Relaxed structures: R-3c Ti2O3(0001) on F-43m ZnTe(110)

5 cells of Ti2O3(0001) on 4 of ZnTe(110), with [10-10] along [1-10]; the film is strained by −2.4% and −4.4% in the plane and +4.4% along its normal. The learned potential PET-MAD placed the film on the substrate, for up to three pairs of terminations. DFT then relaxed up to 6 Å on each side of the interface, with the rest of the substrate held and the rest of the film rigid, and the same atoms of each slab alone.

The interface (90 O, 36 Te, 60 Ti and 36 Zn atoms), relaxed in r2SCAN+rVV10:
222
Lattice="-8.606 0 0 -4.303 -12.1707 0 0 0 46.08" pbc="T T F"
Te -10.761 -7.771 6.513
Te -6.458 -7.771 6.513
Te -6.458 -1.685 6.513
Te -2.155 -1.685 6.513
Zn -8.611 -6.551 7.242
Zn -4.308 -6.551 7.242
Zn -8.611 -0.466 7.242
Zn -4.308 -0.466 7.242
Zn -10.759 -9.112 8.774
Zn -6.456 -9.112 8.774
Zn -6.456 -3.026 8.774
Zn -2.153 -3.026 8.774
Te -8.609 -10.642 8.879
Te -4.306 -10.642 8.879
Te -8.609 -4.557 8.879
Te -4.306 -4.557 8.879
Te -10.757 -7.623 10.982
Te -6.454 -7.623 10.982
Zn -8.605 -6.096 11.026
Zn -4.302 -6.096 11.026
Te -6.454 -1.538 10.982
Te -2.151 -1.538 10.982
Zn -8.605 -0.011 11.026
Zn -4.302 -0.011 11.026
Te -8.606 -10.649 13.149
Te -4.303 -10.649 13.149
Zn -10.758 -9.128 13.149
Zn -6.455 -9.128 13.149
Te -8.606 -4.564 13.149
Te -4.303 -4.564 13.149
Zn -6.455 -3.043 13.149
Zn -2.151 -3.043 13.149
Te -10.758 -7.607 15.3
Te -6.455 -7.607 15.3
Zn -8.606 -6.085 15.3
Zn -4.303 -6.085 15.3
Te -6.455 -1.521 15.3
Te -2.151 -1.521 15.3
Zn -4.303 0 15.3
Zn 0 0 15.3
Te -8.606 -10.649 17.452
Te -4.303 -10.649 17.452
Zn -10.758 -9.128 17.452
Zn -6.455 -9.128 17.452
Te -8.606 -4.564 17.452
Te -4.303 -4.564 17.452
Zn -6.455 -3.043 17.452
Zn -2.151 -3.043 17.452
Zn -4.302 -0.094 19.521
Zn -12.907 -12.168 19.608
Te -10.758 -7.602 19.612
Te -6.45 -7.605 19.615
Zn -8.602 -6.092 19.57
Zn -4.303 -6.076 19.601
Te -6.469 -1.555 19.65
Te -2.134 -1.554 19.643
Te -8.596 -10.684 21.623
Zn -10.747 -9.167 21.743
Te -8.596 -4.473 21.667
Te -4.3 -10.661 21.756
Zn -6.452 -9.154 21.757
Te -4.301 -4.559 21.754
Zn -6.408 -2.964 21.926
Zn -2.182 -2.978 21.903
Zn -8.612 -6.472 23.211
Zn -8.59 -11.947 23.857
Te -10.691 -7.761 24.002
Te -6.549 -7.768 24.028
Zn -4.309 -5.923 23.975
Zn -4.317 -11.845 24.163
Te -6.65 -1.716 24.226
Te -1.992 -1.713 24.193
Ti -8.668 -7.964 26.168
Ti -8.671 -2.949 26.195
Ti -4.387 -0.688 26.221
Ti -4.367 -10.438 26.427
Ti -4.368 -5.506 26.481
O -8.636 -4.668 26.829
O -8.619 -9.583 26.943
O -5.918 -4.712 27.042
O -10.158 -12.118 27.1
O -7.237 -12.04 27.095
O -11.5 -9.566 27.088
O -5.882 -9.621 27.082
O -10.116 -7.229 27.106
O -4.316 -7.227 27.116
O -7.261 -7.138 27.13
O -2.853 -4.681 27.073
O -4.311 -2.377 27.099
O -4.32 -12.075 27.201
O -7.308 -2.257 27.234
O -1.492 -2.338 27.209
Ti -10.028 -10.443 28.076
Ti -5.813 -7.976 28.127
Ti -9.975 -5.558 28.055
Ti -5.785 -3.101 28.109
Ti -7.38 -5.519 28.215
Ti -1.526 -0.669 28.177
Ti -7.341 -10.445 28.255
Ti -2.902 -7.965 28.327
Ti -2.947 -3.126 28.3
Ti -7.205 -0.665 28.387
O -5.861 -11.269 29.436
O -11.453 -11.171 29.432
O -10.112 -8.879 29.39
O -7.172 -8.807 29.396
O -4.413 -8.731 29.403
O -5.846 -6.413 29.387
O -2.833 -6.322 29.404
O -1.505 -4.013 29.396
O -7.158 -3.936 29.405
O -4.418 -3.879 29.407
O -5.821 -1.569 29.442
O -2.86 -1.511 29.447
O -8.748 -11.181 29.456
O -8.735 -6.313 29.468
O -8.716 -1.417 29.467
Ti -4.391 -10.438 30.434
Ti -8.651 -8.013 30.441
Ti -4.388 -5.591 30.419
Ti -8.659 -3.143 30.439
Ti -4.355 -0.703 30.462
Ti -5.812 -7.987 30.733
Ti -10.117 -10.423 30.767
Ti -10.121 -5.561 30.765
Ti -5.808 -3.14 30.752
Ti -1.506 -0.685 30.768
O -10.026 -12.103 31.789
O -7.314 -12.106 31.778
O -4.364 -11.988 31.786
O -11.617 -9.672 31.778
O -5.723 -9.669 31.789
O -8.667 -9.554 31.786
O -10.026 -7.235 31.789
O -7.314 -7.238 31.778
O -4.364 -7.12 31.786
O -5.723 -4.801 31.789
O -3.011 -4.804 31.778
O -8.667 -4.685 31.786
O -7.314 -2.369 31.778
O -1.42 -2.367 31.789
O -4.364 -2.251 31.786
Ti -7.233 -10.428 32.843
Ti -2.93 -7.994 32.843
Ti -7.233 -5.56 32.843
Ti -2.93 -3.126 32.843
Ti -7.233 -0.691 32.843
Ti -4.37 -10.43 33.125
Ti -8.673 -7.995 33.125
Ti -4.37 -5.561 33.125
Ti -8.673 -3.127 33.125
Ti -4.37 -0.693 33.125
O -11.539 -11.308 34.178
O -8.591 -11.193 34.191
O -5.884 -11.195 34.174
O -7.236 -8.874 34.178
O -10.187 -8.761 34.174
O -4.288 -8.758 34.191
O -2.933 -6.439 34.178
O -8.591 -6.324 34.191
O -5.884 -6.327 34.174
O -7.236 -4.005 34.178
O -4.288 -3.89 34.191
O -1.581 -3.893 34.174
O -2.933 -1.571 34.178
O -8.591 -1.456 34.191
O -5.884 -1.459 34.174
Ti -10.101 -10.441 35.254
Ti -5.798 -8.007 35.254
Ti -10.101 -5.573 35.254
Ti -5.798 -3.139 35.254
Ti -1.495 -0.705 35.254
Ti -7.219 -10.416 35.513
Ti -2.916 -7.981 35.513
Ti -7.219 -5.547 35.513
Ti -2.916 -3.113 35.513
Ti -7.219 -0.679 35.513
O -10.038 -12.036 36.543
O -5.735 -9.602 36.543
O -10.038 -7.168 36.543
O -5.735 -4.733 36.543
O -1.432 -2.299 36.543
O -7.141 -12.107 36.609
O -4.4 -12.062 36.573
O -11.444 -9.673 36.609
O -8.703 -9.628 36.573
O -7.141 -7.238 36.609
O -4.4 -7.194 36.573
O -8.703 -4.76 36.573
O -2.838 -4.804 36.609
O -7.141 -2.37 36.609
O -4.4 -2.325 36.573
Ti -4.33 -10.351 37.731
Ti -8.633 -7.917 37.731
Ti -4.33 -5.483 37.731
Ti -8.633 -3.048 37.731
Ti -4.33 -0.614 37.731
Ti -9.981 -10.485 37.854
Ti -5.678 -8.051 37.854
Ti -9.981 -5.617 37.854
Ti -5.678 -3.183 37.854
Ti -1.375 -0.749 37.854
O -11.486 -11.166 38.928
O -7.183 -8.732 38.928
O -2.88 -6.298 38.928
O -7.183 -3.864 38.928
O -2.88 -1.43 38.928
O -8.572 -11.255 39.018
O -5.627 -11.231 38.955
O -9.93 -8.797 38.955
O -4.269 -8.821 39.018
O -8.572 -6.387 39.018
O -5.627 -6.363 38.955
O -4.269 -3.953 39.018
O -9.93 -3.929 38.955
O -8.572 -1.518 39.018
O -5.627 -1.495 38.955
Ti -7.099 -10.401 39.573
Ti -11.402 -7.967 39.573
Ti -7.099 -5.533 39.573
Ti -2.796 -3.099 39.573
Ti -7.099 -0.664 39.573

The strained slab of R-3c Ti2O3(0001) alone (90 O and 60 Ti atoms), relaxed in r2SCAN+rVV10:
150
Lattice="-8.606 0 0 -4.303 -12.1707 0 0 0 26.88" pbc="T T F"
Ti -4.421 -10.421 6.885
Ti -8.724 -7.987 6.885
Ti -4.422 -5.553 6.885
Ti -8.724 -3.119 6.885
Ti -4.422 -0.685 6.885
O -4.354 -12.133 7.479
O -10.219 -12.036 7.512
O -7.243 -11.986 7.454
O -8.657 -9.699 7.479
O -11.546 -9.552 7.454
O -5.916 -9.601 7.512
O -4.354 -7.265 7.479
O -10.219 -7.167 7.512
O -7.243 -7.118 7.454
O -8.657 -4.831 7.479
O -5.916 -4.733 7.512
O -2.94 -4.684 7.454
O -4.354 -2.397 7.479
O -1.613 -2.299 7.512
O -7.243 -2.25 7.454
Ti -10.138 -10.362 8.58
Ti -5.835 -7.928 8.58
Ti -10.138 -5.494 8.58
Ti -5.835 -3.059 8.58
Ti -1.532 -0.625 8.58
Ti -7.254 -10.453 8.752
Ti -2.951 -8.019 8.752
Ti -7.254 -5.585 8.751
Ti -2.951 -3.151 8.751
Ti -7.254 -0.717 8.752
O -5.827 -11.274 9.903
O -11.471 -11.197 9.858
O -8.736 -11.173 9.856
O -10.13 -8.84 9.903
O -7.168 -8.763 9.858
O -4.433 -8.739 9.856
O -5.827 -6.405 9.903
O -8.736 -6.305 9.856
O -2.865 -6.328 9.858
O -1.524 -3.971 9.903
O -7.168 -3.894 9.858
O -4.433 -3.871 9.856
O -5.827 -1.537 9.903
O -2.865 -1.46 9.858
O -8.736 -1.437 9.856
Ti -4.348 -10.423 10.904
Ti -8.65 -7.989 10.904
Ti -4.348 -5.554 10.904
Ti -8.651 -3.12 10.904
Ti -4.348 -0.686 10.904
Ti -10.101 -10.414 11.21
Ti -5.798 -7.98 11.21
Ti -10.101 -5.546 11.21
Ti -5.798 -3.111 11.21
Ti -1.495 -0.677 11.21
O -10.015 -12.084 12.245
O -7.304 -12.087 12.235
O -4.353 -11.969 12.242
O -11.607 -9.653 12.235
O -5.712 -9.65 12.245
O -8.656 -9.534 12.242
O -10.015 -7.216 12.245
O -7.304 -7.219 12.235
O -4.353 -7.1 12.242
O -5.712 -4.782 12.245
O -3.001 -4.784 12.235
O -8.656 -4.666 12.242
O -7.304 -2.35 12.235
O -1.409 -2.348 12.245
O -4.353 -2.232 12.242
Ti -7.223 -10.409 13.299
Ti -2.92 -7.975 13.299
Ti -7.223 -5.541 13.299
Ti -2.92 -3.107 13.299
Ti -7.223 -0.672 13.299
Ti -4.359 -10.411 13.581
Ti -8.662 -7.976 13.581
Ti -4.359 -5.542 13.581
Ti -8.662 -3.108 13.581
Ti -4.359 -0.674 13.581
O -11.528 -11.289 14.634
O -8.58 -11.173 14.647
O -5.873 -11.176 14.63
O -7.225 -8.855 14.634
O -10.176 -8.742 14.63
O -4.277 -8.739 14.647
O -2.922 -6.42 14.634
O -8.58 -6.305 14.647
O -5.873 -6.308 14.63
O -7.225 -3.986 14.634
O -4.277 -3.871 14.647
O -1.57 -3.874 14.63
O -2.922 -1.552 14.634
O -8.58 -1.437 14.647
O -5.873 -1.44 14.63
Ti -10.09 -10.422 15.711
Ti -5.787 -7.988 15.711
Ti -10.09 -5.554 15.711
Ti -5.787 -3.12 15.711
Ti -1.484 -0.686 15.711
Ti -7.209 -10.397 15.969
Ti -2.906 -7.962 15.969
Ti -7.209 -5.528 15.969
Ti -2.906 -3.094 15.969
Ti -7.209 -0.66 15.969
O -10.028 -12.017 16.999
O -4.389 -12.043 17.03
O -8.692 -9.609 17.03
O -5.725 -9.583 16.999
O -4.389 -7.175 17.03
O -10.028 -7.148 16.999
O -8.692 -4.74 17.03
O -5.725 -4.714 16.999
O -4.389 -2.306 17.03
O -1.422 -2.28 16.999
O -7.131 -12.088 17.065
O -11.434 -9.653 17.065
O -7.131 -7.219 17.065
O -2.828 -4.785 17.065
O -7.131 -2.351 17.065
Ti -4.32 -10.332 18.188
Ti -8.623 -7.898 18.188
Ti -4.32 -5.463 18.188
Ti -8.623 -3.029 18.188
Ti -4.32 -0.595 18.188
Ti -9.971 -10.466 18.311
Ti -5.668 -8.032 18.311
Ti -9.971 -5.598 18.311
Ti -5.668 -3.164 18.311
Ti -1.365 -0.73 18.311
O -5.617 -11.212 19.412
O -11.475 -11.147 19.384
O -9.92 -8.778 19.412
O -7.172 -8.713 19.384
O -5.617 -6.344 19.412
O -2.869 -6.279 19.384
O -9.92 -3.91 19.412
O -7.172 -3.845 19.384
O -5.617 -1.476 19.412
O -2.869 -1.41 19.384
O -8.562 -11.236 19.474
O -4.259 -8.802 19.474
O -8.562 -6.367 19.474
O -4.259 -3.933 19.474
O -8.562 -1.499 19.474
Ti -7.088 -10.382 20.029
Ti -11.391 -7.948 20.029
Ti -7.088 -5.514 20.029
Ti -2.785 -3.079 20.029
Ti -7.088 -0.645 20.029
